Relaxed surfaces of AgBa2P2O8 (C2/m)

Miller indices refer to the conventional cell with roughly a = 12.5 Å, b = 5.4 Å, c = 7.0 Å, beta = 104.5°. A slab's termination, or an adsorbate's site, needn't be the most stable one. Unless it was free, the lattice is the bulk crystal's, which may come from another functional.

A (310) slab with OH added as an adsorbate (4 Ag, 8 Ba, 1 H, 33 O and 8 P atoms, net moment 1 μB), relaxed in r2SCAN with the first 16 atoms held:
54
Lattice="6.8784 0 0 -1.5439 9.9313 0 0 0 27.5743" pbc="T T F"
O 1.996 6.657 6.743
O -0.011 8.32 6.783
O 5.129 0.302 6.987
O -0.008 2.173 7.302
P 0.902 7.346 7.532
Ba 2.467 0.729 7.83
Ag 0.074 4.208 7.795
Ba 4.294 7.686 7.777
P 5.852 1.201 7.984
O -0.08 6.257 8.151
O 1.544 8.129 8.726
O 4.831 1.955 8.829
O 6.749 0.233 8.857
O 2.006 2.408 9.867
O 0.059 4.075 9.975
O 3.683 5.993 10.077
O 5.257 7.89 10.476
P 0.986 3.096 10.757
Ba 0.945 6.58 10.888
Ag 6.836 0.017 10.964
Ba 4.362 3.393 10.988
P 4.329 6.842 11.18
O 0.015 2.072 11.435
O 1.673 3.907 11.867
O 5.276 5.905 11.995
O 3.281 7.505 12.055
O 0.461 8.128 13.027
O 5.361 9.747 13.083
O 3.732 1.74 13.28
O 5.326 3.624 13.656
P -0.578 8.802 13.907
Ba 1 2.308 14.095
Ag 5.356 5.701 14.116
Ba 2.798 9.048 14.171
P 4.377 2.612 14.366
O 5.359 7.771 14.612
O 0.079 9.65 15.005
O 5.316 1.673 15.208
O 3.331 3.292 15.23
O 0.519 3.779 16.195
O 5.451 5.477 16.216
O 2.157 7.488 16.35
O 3.687 9.428 16.864
P -0.526 4.484 17.047
Ag 5.181 1.479 17.249
Ba 2.848 4.933 17.299
Ba -0.569 7.927 17.331
P 2.798 8.261 17.538
O 5.311 3.477 17.666
O 0.156 5.341 18.103
O 3.801 7.332 18.218
O 1.726 8.875 18.407
O 4.945 1.188 19.144
H 4.356 0.405 19.163

A (310) slab with O added as an adsorbate (4 Ag, 8 Ba, 33 O and 8 P atoms), relaxed in r2SCAN with the first 16 atoms held:
53
Lattice="6.8784 0 0 -1.5439 9.9313 0 0 0 27.5743" pbc="T T F"
O 1.996 6.657 6.743
O -0.011 8.32 6.783
O 5.129 0.302 6.987
O -0.008 2.173 7.302
P 0.902 7.346 7.532
Ba 2.467 0.729 7.83
Ag 0.074 4.208 7.795
Ba 4.294 7.686 7.777
P 5.852 1.201 7.984
O -0.08 6.257 8.151
O 1.544 8.129 8.726
O 4.831 1.955 8.829
O 6.749 0.233 8.857
O 2.006 2.408 9.867
O 0.059 4.075 9.975
O 3.683 5.993 10.077
O 5.26 7.882 10.478
P 0.983 3.093 10.76
Ba 0.962 6.567 10.872
Ag 6.835 0.016 10.953
Ba 4.35 3.386 10.983
P 4.335 6.834 11.185
O 0.008 2.068 11.432
O 1.655 3.908 11.873
O 5.291 5.887 11.987
O 3.3 7.486 12.081
O 0.504 8.172 12.934
O 5.353 9.733 13.063
O 3.624 1.775 13.225
O 5.275 3.607 13.666
P -0.541 8.795 13.836
Ba 0.901 2.302 14.133
Ag 5.352 5.671 14.1
Ba 2.835 9.101 14.19
P 4.275 2.606 14.34
O 5.442 7.729 14.548
O 0.117 9.631 14.942
O 5.137 1.653 15.214
O 3.232 3.339 15.177
O 0.465 3.823 16.223
O 5.414 5.518 16.212
O 2.255 7.504 16.436
O 4.083 9.216 16.831
P -0.546 4.568 17.087
Ba -0.404 8.012 17.184
Ba 2.822 4.91 17.263
Ag 4.591 1.673 17.377
P 3.16 8.198 17.47
O 3.129 0.161 17.594
O 5.341 3.618 17.814
O 0.21 5.483 18.052
O 3.843 7.213 18.38
O 2.151 9.076 18.455

A (310) slab with O added as an adsorbate (4 Ag, 8 Ba, 33 O and 8 P atoms), relaxed in r2SCAN with the first 16 atoms held:
53
Lattice="6.8784 0 0 -1.5439 9.9313 0 0 0 27.5743" pbc="T T F"
O 1.996 6.657 6.743
O -0.011 8.32 6.783
O 5.129 0.302 6.987
O -0.008 2.173 7.302
P 0.902 7.346 7.532
Ba 2.467 0.729 7.83
Ag 0.074 4.208 7.795
Ba 4.294 7.686 7.777
P 5.852 1.201 7.984
O -0.08 6.257 8.151
O 1.544 8.129 8.726
O 4.831 1.955 8.829
O 6.749 0.233 8.857
O 2.006 2.408 9.867
O 0.059 4.075 9.975
O 3.683 5.993 10.077
O 5.258 7.888 10.477
P 0.985 3.096 10.756
Ba 0.944 6.581 10.889
Ag 6.836 0.017 10.964
Ba 4.361 3.394 10.988
P 4.328 6.841 11.181
O 0.013 2.072 11.434
O 1.671 3.907 11.867
O 5.273 5.904 11.999
O 3.279 7.506 12.054
O 0.46 8.138 13.019
O 5.355 9.748 13.083
O 3.706 1.761 13.279
O 5.325 3.622 13.669
P -0.579 8.805 13.904
Ba 0.989 2.312 14.091
Ag 5.355 5.703 14.123
Ba 2.798 9.052 14.166
P 4.35 2.628 14.369
O 5.365 7.771 14.61
O 0.076 9.656 15.001
O 5.262 1.667 15.218
O 3.312 3.327 15.224
O 0.532 3.792 16.189
O 5.454 5.476 16.233
O 2.229 7.496 16.32
O 3.767 9.423 16.85
P -0.503 4.496 17.051
Ag 5.299 1.472 17.25
Ba 2.86 4.976 17.291
Ba -0.559 7.96 17.344
P 2.826 8.291 17.527
O 5.353 3.468 17.681
O 0.181 5.353 18.104
O 3.797 7.359 18.251
O 1.72 8.929 18.32
O 5.409 1.148 19.118

A (310) slab with O2H added as an adsorbate (4 Ag, 8 Ba, 1 H, 34 O and 8 P atoms, net moment 1 μB), relaxed in r2SCAN with the first 16 atoms held:
55
Lattice="6.8784 0 0 -1.5439 9.9313 0 0 0 27.5743" pbc="T T F"
O 1.996 6.657 6.743
O -0.011 8.32 6.783
O 5.129 0.302 6.987
O -0.008 2.173 7.302
P 0.902 7.346 7.532
Ba 2.467 0.729 7.83
Ag 0.074 4.208 7.795
Ba 4.294 7.686 7.777
P 5.852 1.201 7.984
O -0.08 6.257 8.151
O 1.544 8.129 8.726
O 4.831 1.955 8.829
O 6.749 0.233 8.857
O 2.006 2.408 9.867
O 0.059 4.075 9.975
O 3.683 5.993 10.077
O 5.258 7.886 10.481
P 0.985 3.096 10.756
Ba 0.945 6.581 10.889
Ag 6.834 0.015 10.963
Ba 4.36 3.394 10.988
P 4.327 6.84 11.184
O 0.013 2.071 11.433
O 1.669 3.908 11.867
O 5.271 5.899 12.001
O 3.278 7.504 12.057
O 0.464 8.145 13.012
O 5.348 9.743 13.08
O 3.69 1.781 13.269
O 5.341 3.613 13.677
P -0.579 8.803 13.898
Ba 0.985 2.312 14.086
Ag 5.37 5.692 14.126
Ba 2.799 9.065 14.172
P 4.337 2.638 14.366
O 5.373 7.758 14.601
O 0.071 9.658 14.995
O 5.208 1.656 15.224
O 3.302 3.369 15.197
O 0.56 3.775 16.206
O 5.485 5.458 16.243
O 2.231 7.525 16.336
O 3.852 9.388 16.834
P -0.471 4.488 17.07
Ag 5.477 1.452 17.257
Ba 2.884 5.021 17.252
Ba -0.535 7.956 17.331
P 2.855 8.329 17.527
O 5.406 3.455 17.711
O 0.226 5.353 18.111
O 3.766 7.365 18.287
O 1.763 9.04 18.287
O 0.361 0.32 19.027
O 6.051 1.045 19.123
H 1.055 0.97 19.229

A (310) slab with O2H added as an adsorbate (4 Ag, 8 Ba, 1 H, 34 O and 8 P atoms, net moment 1 μB), relaxed in r2SCAN with the first 16 atoms held:
55
Lattice="6.8784 0 0 -1.5439 9.9313 0 0 0 27.5743" pbc="T T F"
O 1.996 6.657 6.743
O -0.011 8.32 6.783
O 5.129 0.302 6.987
O -0.008 2.173 7.302
P 0.902 7.346 7.532
Ba 2.467 0.729 7.83
Ag 0.074 4.208 7.795
Ba 4.294 7.686 7.777
P 5.852 1.201 7.984
O -0.08 6.257 8.151
O 1.544 8.129 8.726
O 4.831 1.955 8.829
O 6.749 0.233 8.857
O 2.006 2.408 9.867
O 0.059 4.075 9.975
O 3.683 5.993 10.077
O 5.26 7.886 10.479
P 0.985 3.096 10.756
Ba 0.947 6.58 10.888
Ag 6.839 0.015 10.963
Ba 4.36 3.393 10.986
P 4.329 6.839 11.182
O 0.013 2.07 11.433
O 1.668 3.908 11.868
O 5.275 5.9 11.999
O 3.282 7.504 12.057
O 0.471 8.138 13.018
O 5.362 9.744 13.082
O 3.691 1.767 13.255
O 5.328 3.613 13.668
P -0.571 8.801 13.901
Ba 0.98 2.308 14.089
Ag 5.364 5.694 14.122
Ba 2.808 9.052 14.176
P 4.343 2.617 14.355
O 5.375 7.762 14.604
O 0.08 9.651 15.003
O 5.232 1.641 15.199
O 3.307 3.327 15.207
O 0.52 3.771 16.216
O 5.473 5.48 16.238
O 2.249 7.491 16.328
O 3.826 9.387 16.87
P -0.501 4.503 17.074
Ba 2.867 4.983 17.244
Ag 5.355 1.462 17.256
Ba -0.537 7.97 17.33
P 2.86 8.281 17.534
O 5.362 3.494 17.738
O 0.199 5.353 18.127
O 3.804 7.327 18.267
O 1.755 8.937 18.319
O 5.611 1.168 19.201
O -0.205 1.941 19.606
H 6.291 2.841 19.63

A (310) slab with O2H added as an adsorbate (4 Ag, 8 Ba, 1 H, 34 O and 8 P atoms, net moment 1 μB), relaxed in r2SCAN with the first 16 atoms held:
55
Lattice="6.8784 0 0 -1.5439 9.9313 0 0 0 27.5743" pbc="T T F"
O 1.996 6.657 6.743
O -0.011 8.32 6.783
O 5.129 0.302 6.987
O -0.008 2.173 7.302
P 0.902 7.346 7.532
Ba 2.467 0.729 7.83
Ag 0.074 4.208 7.795
Ba 4.294 7.686 7.777
P 5.852 1.201 7.984
O -0.08 6.257 8.151
O 1.544 8.129 8.726
O 4.831 1.955 8.829
O 6.749 0.233 8.857
O 2.006 2.408 9.867
O 0.059 4.075 9.975
O 3.683 5.993 10.077
O 5.262 7.886 10.477
P 0.985 3.096 10.757
Ba 0.95 6.579 10.888
Ag 6.84 0.015 10.963
Ba 4.36 3.389 10.988
P 4.332 6.839 11.181
O 0.014 2.07 11.434
O 1.669 3.907 11.868
O 5.28 5.899 11.992
O 3.288 7.503 12.06
O 0.477 8.129 13.027
O -1.506 9.743 13.083
O 3.705 1.743 13.264
O 5.321 3.61 13.654
P -0.568 8.796 13.903
Ba 0.987 2.308 14.096
Ag 5.359 5.685 14.112
Ba 2.812 9.05 14.182
P 4.364 2.597 14.358
O 5.369 7.759 14.6
O 0.082 9.637 15.013
O 5.285 1.643 15.19
O 3.326 3.288 15.225
O 0.519 3.76 16.223
O 5.464 5.472 16.218
O 2.168 7.475 16.377
O 3.754 9.37 16.89
P -0.511 4.496 17.069
Ag 5.263 1.488 17.28
Ba 2.861 4.908 17.294
Ba -0.567 7.898 17.283
P 2.856 8.236 17.542
O 5.34 3.514 17.726
O 0.196 5.38 18.091
O 3.804 7.284 18.26
O 1.758 8.861 18.413
H 3.579 0.117 19.206
O 5.158 1.128 19.234
O 3.844 1.071 19.544

A (310) slab (4 Ag, 8 Ba, 32 O and 8 P atoms), relaxed in r2SCAN with the first 16 atoms held:
52
Lattice="6.8784 0 0 -1.5439 9.9313 0 0 0 27.5743" pbc="T T F"
O 1.996 6.657 6.743
O -0.011 8.32 6.783
O 5.129 0.302 6.987
O -0.008 2.173 7.302
P 0.902 7.346 7.532
Ba 2.467 0.729 7.83
Ag 0.074 4.208 7.795
Ba 4.294 7.686 7.777
P 5.852 1.201 7.984
O -0.08 6.257 8.151
O 1.544 8.129 8.726
O 4.831 1.955 8.829
O 6.749 0.233 8.857
O 2.006 2.408 9.867
O 0.059 4.075 9.975
O 3.683 5.993 10.077
O 5.265 7.883 10.476
P 0.984 3.094 10.758
Ba 0.953 6.576 10.886
Ag 6.844 0.012 10.961
Ba 4.355 3.393 10.975
P 4.332 6.84 11.182
O 0.014 2.067 11.433
O 1.662 3.91 11.868
O 5.279 5.899 11.999
O 3.289 7.505 12.059
O 0.498 8.116 13.021
O -1.492 9.721 13.076
O 3.664 1.779 13.21
O 5.315 3.621 13.645
P -0.548 8.781 13.895
Ba 0.972 2.295 14.103
Ag 5.364 5.677 14.113
Ba 2.831 9.045 14.194
P 4.342 2.595 14.32
O 5.396 7.738 14.598
O 0.097 9.627 15.003
O 5.265 1.614 15.105
O 3.321 3.283 15.21
O 5.457 5.457 16.218
O 0.497 3.734 16.251
O 2.238 7.496 16.356
O 3.863 9.37 16.931
P -0.523 4.492 17.093
Ba 2.861 4.967 17.244
Ag 5.253 1.489 17.284
Ba -0.513 7.939 17.299
P 2.88 8.281 17.55
O 5.336 3.523 17.778
O 0.198 5.393 18.089
O 3.795 7.307 18.298
O 1.784 8.968 18.337
